Relaxed crystal structures

RbCuZnS2 (I4/m), relaxed in r2SCAN:
{"group": "I4/m", "cell": {"a": 15.15, "c": 3.968}, "sites": [["Rb", "8h", 0.0433, 0.1972, 0.5], ["Cu", "8h", 0.2292, 0.2957, 0], ["Zn", "8h", 0.3628, 0.0764, 0], ["S", "8h", 0.2158, 0.1372, 0], ["S", "8h", 0.0775, 0.3651, 0]]}

RbCuZnS2 (Cm), no spin, relaxed in r2SCAN:
{"group": "Im", "cell": {"a": 15.331, "b": 3.928, "c": 15.396, "beta": 85.81}, "sites": [["Rb", "2a", 0.541, 0, 0.695], ["Rb", "2a", 0.2959, 0, 0.5176], ["Rb", "2a", 0.4673, 0, 0.2562], ["Rb", "2a", 0.693, 0, 0.4545], ["Zn", "2a", 0.3597, 0, 0.0549], ["Zn", "2a", 0.2168, 0, 0.293], ["Zn", "2a", 0.9199, 0, 0.3461], ["Zn", "2a", 0.6906, 0, 0.2127], ["Cu", "2a", 0.5907, 0, 0.937], ["Cu", "2a", 0.7752, 0, 0.6844], ["Cu", "2a", 0.0654, 0, 0.5633], ["Cu", "2a", 0.2932, 0, 0.7551], ["S", "2a", 0.2094, 0, 0.1306], ["S", "2a", 0.8624, 0, 0.2005], ["S", "2a", 0.7923, 0, 0.8337], ["S", "2a", 0.1439, 0, 0.7915], ["S", "2a", 0.073, 0, 0.3643], ["S", "2a", 0.6369, 0, 0.0763], ["S", "2a", 0.9195, 0, 0.6005], ["S", "2a", 0.3584, 0, 0.9035]]}

RbCu2S2 (I4/m), relaxed in r2SCAN:
{"group": "I4/m", "cell": {"a": 14.881, "c": 3.926}, "sites": [["Rb", "8h", 0.0393, 0.2038, 0.5], ["Cu", "8h", 0.2184, 0.3029, 0], ["Cu", "8h", 0.3644, 0.0754, 0], ["S", "8h", 0.2146, 0.1429, 0], ["S", "8h", 0.0775, 0.3737, 0]]}

RbCu4TeS2 (P4/mmm), relaxed in r2SCAN:
{"group": "P4/mmm", "cell": {"a": 3.96, "c": 20.354}, "sites": [["Rb", "1a", 0, 0, 0], ["Rb", "1b", 0, 0, 0.5], ["Te", "2h", 0.5, 0.5, 0.1196], ["Cu", "4i", 0, 0.5, 0.203], ["S", "2g", 0, 0, 0.2676], ["Cu", "4i", 0, 0.5, 0.3432], ["S", "2h", 0.5, 0.5, 0.3989]]}

RbCu4SeS3 (P-6m2), relaxed in r2SCAN:
{"group": "P-6m2", "cell": {"a": 3.881, "c": 26.685}, "sites": [["Rb", "1e", "2/3", "1/3", 0], ["Rb", "1d", "1/3", "2/3", 0.5], ["Se", "2h", "1/3", "2/3", 0.0946], ["Cu", "2g", 0, 0, 0.117], ["Cu", "2h", "1/3", "2/3", 0.1899], ["S", "2g", 0, 0, 0.2125], ["S", "2g", 0, 0, 0.2953], ["Cu", "2i", "2/3", "1/3", 0.3193], ["Cu", "2g", 0, 0, 0.3955], ["S", "2i", "2/3", "1/3", 0.4078]]}

Rb2Cu4TeS3 (P4/mmm), relaxed in r2SCAN:
{"group": "P4/mmm", "cell": {"a": 3.891, "c": 28.677}, "sites": [["Rb", "1a", 0, 0, 0], ["Rb", "1b", 0, 0, 0.5], ["Rb", "2h", 0.5, 0.5, 0.2658], ["Te", "2h", 0.5, 0.5, 0.0874], ["Cu", "4i", 0, 0.5, 0.1495], ["S", "2g", 0, 0, 0.1936], ["S", "2g", 0, 0, 0.3375], ["Cu", "4i", 0, 0.5, 0.3831], ["S", "2h", 0.5, 0.5, 0.4286]]}

Rb2Cu3S3 (P4/nmm), no spin, relaxed in r2SCAN:
{"group": "P4/nmm", "origin": 2, "cell": {"a": 3.971, "c": 21.5}, "sites": [["Cu", "2a", 0.75, 0.25, 0], ["Cu", "4f", 0.75, 0.25, 0.3038], ["S", "2c", 0.25, 0.25, 0.0585], ["S", "2c", 0.25, 0.25, 0.2476], ["S", "2c", 0.25, 0.25, 0.6299], ["Rb", "2c", 0.25, 0.25, 0.8468], ["Rb", "2c", 0.25, 0.25, 0.4355]]}
